Relaxed point defects in YZr6Pt45Sc12 (R3m)

Each is one defect in a periodic cell, named by the atoms that it adds and removes. Nearby atoms may have rearranged, and its site needn't be the most stable one. Unless it was free, the lattice is the bulk crystal's, which may come from another functional.

One interstitial H atom (HPt45Sc12YZr6), relaxed in r2SCAN with the lattice free:
65
Lattice="-5.709 3.2961 9.2893 -5.709 -3.2961 -9.2893 0 0 27.8678" pbc="T T T"
Sc -2.786 -1.609 -4.377
Pt -1.484 -0.857 -2.254
Pt -7.1 -0.837 -2.224
Pt -4.316 -0.837 -2.224
Pt -4.303 -2.485 0.072
Pt -8.544 -0.05 0.149
Zr -5.708 0.005 0.115
Pt -2.872 -0.05 0.149
H 0.001 0 1.919
Sc -3.075 -1.776 2.439
Pt -5.708 -1.646 2.431
Pt -7.129 0.805 2.506
Pt -4.287 0.805 2.506
Pt -1.457 -0.842 4.579
Pt -7.146 -0.819 4.77
Pt -4.27 -0.819 4.77
Pt -5.708 1.652 4.767
Sc -2.922 1.687 4.912
Zr 0.001 0 6.98
Pt -4.223 2.439 7.035
Pt -4.277 -2.47 7.113
Pt -8.592 -0.024 7.066
Sc -5.708 -0.008 7.101
Pt -2.825 -0.024 7.066
Zr -2.858 -1.65 9.404
Pt -7.188 0.833 9.439
Pt -4.229 0.833 9.439
Pt -1.404 0.811 9.361
Pt -5.708 -1.635 9.459
Pt -1.428 -0.825 11.72
Sc -5.708 1.394 11.66
Sc -2.633 1.52 11.728
Pt -7.155 -0.82 11.796
Pt -4.261 -0.82 11.796
Pt -4.25 2.455 13.869
Pt -4.284 -2.474 14.056
Pt -8.553 0.007 14.059
Pt -2.863 0.007 14.059
Zr 0.001 0 14.102
Sc -5.708 -0.078 14.202
Pt -5.708 -1.581 16.324
Sc -2.847 -1.644 16.391
Pt -1.43 0.826 16.402
Pt -7.141 0.861 16.355
Pt -4.275 0.861 16.355
Pt -7.102 -0.783 18.728
Pt -4.314 -0.783 18.728
Pt -1.438 -0.831 18.748
Zr -2.849 1.646 18.693
Pt -5.708 1.674 18.651
Sc -4.061 -2.345 20.949
Sc -5.708 0.255 21.018
Pt -4.279 2.471 21.009
Pt -8.549 0.015 21.085
Pt -2.867 0.015 21.085
Zr 0.001 0 21.051
Pt -5.708 -1.613 23.158
Pt -7.134 0.812 23.348
Pt -4.282 0.812 23.348
Pt -1.423 0.822 23.345
Pt -5.708 1.644 25.692
Sc -2.861 1.652 25.68
Y 0.001 0 27.707
Pt -4.269 2.465 28.037
Sc -1.646 0.951 30.238
